Relaxed surfaces of BaCN2 (I4/mcm)

Miller indices refer to the conventional cell with roughly a = 6.0 Å, c = 7.2 Å. A slab's termination, or an adsorbate's site, needn't be the most stable one. Unless it was free, the lattice is the bulk crystal's, which may come from another functional.

A (112) slab (8 Ba, 8 C and 16 N atoms), relaxed in r2SCAN+rVV10:
32
Lattice="5.5422 0 0 0 8.4883 0 0 0 25.5736" pbc="T T F"
N 3.711 6.366 8.232
Ba 2.161 4.286 8.733
Ba 2.161 8.447 8.733
N 4.815 0.888 8.817
C 4.814 2.122 8.812
N 4.815 3.356 8.817
C 4.8 6.366 8.789
N 0.346 6.366 9.387
N 1.708 2.122 10.588
C 2.624 2.122 11.414
Ba 5.357 4.248 11.412
N 2.572 5.134 11.405
C 2.572 6.366 11.405
N 2.572 7.598 11.405
Ba 5.357 8.485 11.412
N 3.54 2.122 12.238
N 4.877 6.366 13.336
Ba 3.06 0.004 14.161
N 0.302 0.89 14.168
C 0.302 2.122 14.169
N 0.302 3.354 14.168
Ba 3.06 4.24 14.161
C 0.25 6.366 14.16
N 1.166 6.366 14.986
N 2.528 2.122 16.187
Ba 0.714 0.041 16.841
C 3.616 2.122 16.785
Ba 0.714 4.203 16.841
N 3.601 5.133 16.756
C 3.602 6.366 16.762
N 3.601 7.6 16.756
N 4.705 2.122 17.342

A (100) slab (8 Ba, 8 C and 16 N atoms), relaxed in r2SCAN+rVV10:
32
Lattice="6.0022 0 0 0 7.1284 0 0 0 26.5464" pbc="T T F"
N 1.907 0 8.052
N 4.095 3.564 8.052
C 2.9 0 8.753
C 3.102 3.564 8.753
Ba 0 1.782 8.866
Ba 0 5.346 8.866
N 3.899 0 9.512
N 2.103 3.564 9.512
N 0.834 0 10.954
N 5.168 3.564 10.954
Ba 3.001 1.782 11.722
Ba 3.001 5.346 11.722
C 5.959 0 11.82
C 0.043 3.564 11.82
N 5.078 0 12.68
N 0.924 3.564 12.68
N 2.077 0 13.867
N 3.925 3.564 13.867
C 2.958 0 14.727
C 3.044 3.564 14.727
Ba 0 1.782 14.825
Ba 0 5.346 14.825
N 3.835 0 15.592
N 2.167 3.564 15.592
N 0.898 0 17.034
N 5.105 3.564 17.034
Ba 3.001 1.782 17.681
Ba 3.001 5.346 17.681
C 5.901 0 17.793
C 0.101 3.564 17.793
N 4.908 0 18.495
N 1.094 3.564 18.495

A (101) slab (12 Ba, 12 C and 24 N atoms), relaxed in r2SCAN+rVV10:
48
Lattice="6.0022 0 0 0 9.3188 0 0 0 29.574" pbc="T T F"
Ba 0.179 1.375 8.029
N 4.149 3.053 8.225
N 0.806 8.257 8.483
C 3.131 2.77 8.838
C 0.009 7.594 9.149
N 2.104 2.456 9.474
N 5.214 6.953 9.834
Ba 5.912 4.285 10.189
Ba 2.976 8.476 10.195
N 5.131 1.315 10.569
N 2.045 6.053 10.911
C 5.999 0.781 11.269
C 2.96 5.455 11.462
N 0.865 0.252 11.962
N 3.877 4.855 12.035
Ba 2.973 2.149 12.366
Ba 5.958 6.83 12.591
N 0.824 4.017 12.933
N 3.83 8.768 12.958
C 5.96 3.489 13.632
C 2.962 8.199 13.622
N 5.091 2.962 14.331
N 2.094 7.627 14.284
Ba 5.962 0.293 14.784
Ba 2.961 4.814 14.79
N 2.09 2.145 15.243
N 5.096 6.798 15.29
C 2.959 1.618 15.942
C 5.963 6.227 15.952
N 3.825 1.09 16.641
N 0.829 5.657 16.616
Ba 2.957 7.596 16.983
Ba 5.974 2.958 17.208
N 0.876 0.252 17.539
N 3.866 4.854 17.612
C 5.961 8.971 18.112
C 2.998 4.326 18.305
N 5.046 8.373 18.663
N 2.13 3.792 19.005
Ba 2.911 0.822 19.385
Ba 5.977 5.949 19.379
N 2.213 7.473 19.74
N 5.105 2.65 20.1
C 3.01 6.832 20.425
C 0.13 2.337 20.736
N 3.807 6.169 21.091
N 1.148 2.054 21.349
Ba 3.18 3.732 21.545

A (312) slab (14 Ba, 14 C and 28 N atoms), relaxed in r2SCAN+rVV10:
56
Lattice="5.5422 0 0 -1.916 13.8292 0 0 0 27.798" pbc="T T F"
N 1.006 1.977 8.225
N -0.171 10.882 8.427
C 1.348 2.912 8.918
C 0.577 10.045 8.915
Ba 0.221 13.536 8.882
Ba 1.325 6.586 9.046
N 1.329 9.22 9.461
N 4.039 6.65 9.602
N 1.639 3.875 9.677
N 3.784 1.222 10.31
Ba 4.422 4.001 10.481
C 3.973 7.453 10.534
Ba 3.507 10.871 10.476
C 4.781 0.568 10.598
N -1.678 13.737 10.901
N 0.728 11.655 11.274
N 3.891 8.249 11.477
N 0.764 6.118 11.729
C 1.686 5.456 12.208
C 0.677 12.407 12.244
Ba 2.05 2.016 12.258
Ba 1.141 8.947 12.267
N 2.608 4.792 12.689
N 4.856 2.533 12.92
N 0.628 13.16 13.224
N 3 10.834 13.381
C 4.875 3.281 13.899
Ba 4.43 6.74 13.91
C 3.917 10.195 13.899
Ba 3.404 13.65 13.888
N -0.708 9.556 14.417
N 1.664 7.23 14.574
N 4.894 4.029 14.878
N 1.6 1.769 15.109
Ba 2.158 4.545 15.54
Ba 1.151 11.444 15.531
C 2.522 1.105 15.59
C 1.615 7.983 15.554
N 3.444 0.443 16.069
N -1.599 12.141 16.321
N 1.564 8.735 16.524
N 3.97 6.653 16.897
C -0.572 5.993 17.2
Ba -0.214 2.56 17.317
Ba -1.214 9.52 17.322
C -1.681 12.937 17.264
N 0.425 5.339 17.488
N 2.569 2.686 18.121
N -1.747 13.74 18.196
N 0.963 11.171 18.336
Ba 0.967 13.804 18.752
C 2.861 3.649 18.88
Ba 2.071 6.854 18.916
C 1.715 10.346 18.883
N 2.463 9.508 19.371
N 3.202 4.584 19.573

A (112) slab (12 Ba, 12 C and 24 N atoms), relaxed in r2SCAN+rVV10 with the first 16 atoms held:
48
Lattice="5.5422 0 0 0 8.4883 0 0 0 31.0324" pbc="T T F"
N 4.889 6.366 13.359
Ba 3.062 0 14.151
N 0.291 0.89 14.151
C 0.291 2.122 14.151
N 0.291 3.355 14.151
Ba 3.062 4.244 14.151
C 0.291 6.366 14.151
N 1.235 6.366 14.944
N 2.597 2.122 16.088
Ba 0.77 0 16.881
C 3.541 2.122 16.881
Ba 0.77 4.244 16.881
N 3.541 5.134 16.881
C 3.541 6.366 16.881
N 3.541 7.599 16.881
N 4.485 2.122 17.674
N 3.716 6.366 8.23
Ba 2.163 4.285 8.733
Ba 2.163 8.447 8.733
N 4.816 0.888 8.814
C 4.815 2.122 8.808
N 4.816 3.356 8.814
C 4.804 6.366 8.789
N 0.349 6.366 9.388
N 1.706 2.122 10.581
C 2.62 2.122 11.409
Ba 5.36 4.247 11.413
N 2.578 5.134 11.407
C 2.578 6.366 11.405
N 2.578 7.598 11.407
Ba 5.36 8.486 11.413
N 3.532 2.122 12.236
N 0.3 6.366 18.796
Ba 4.014 0.003 19.619
N 1.254 0.89 19.626
C 1.254 2.122 19.627
N 1.254 3.354 19.626
Ba 4.014 4.242 19.619
C 1.212 6.366 19.624
N 2.126 6.366 20.452
N 3.483 2.122 21.644
C 4.571 2.122 22.244
N 4.559 5.133 22.219
C 4.56 6.366 22.224
N 4.559 7.6 22.219
Ba 1.669 0.041 22.299
Ba 1.669 4.203 22.299
N 0.116 2.122 22.802
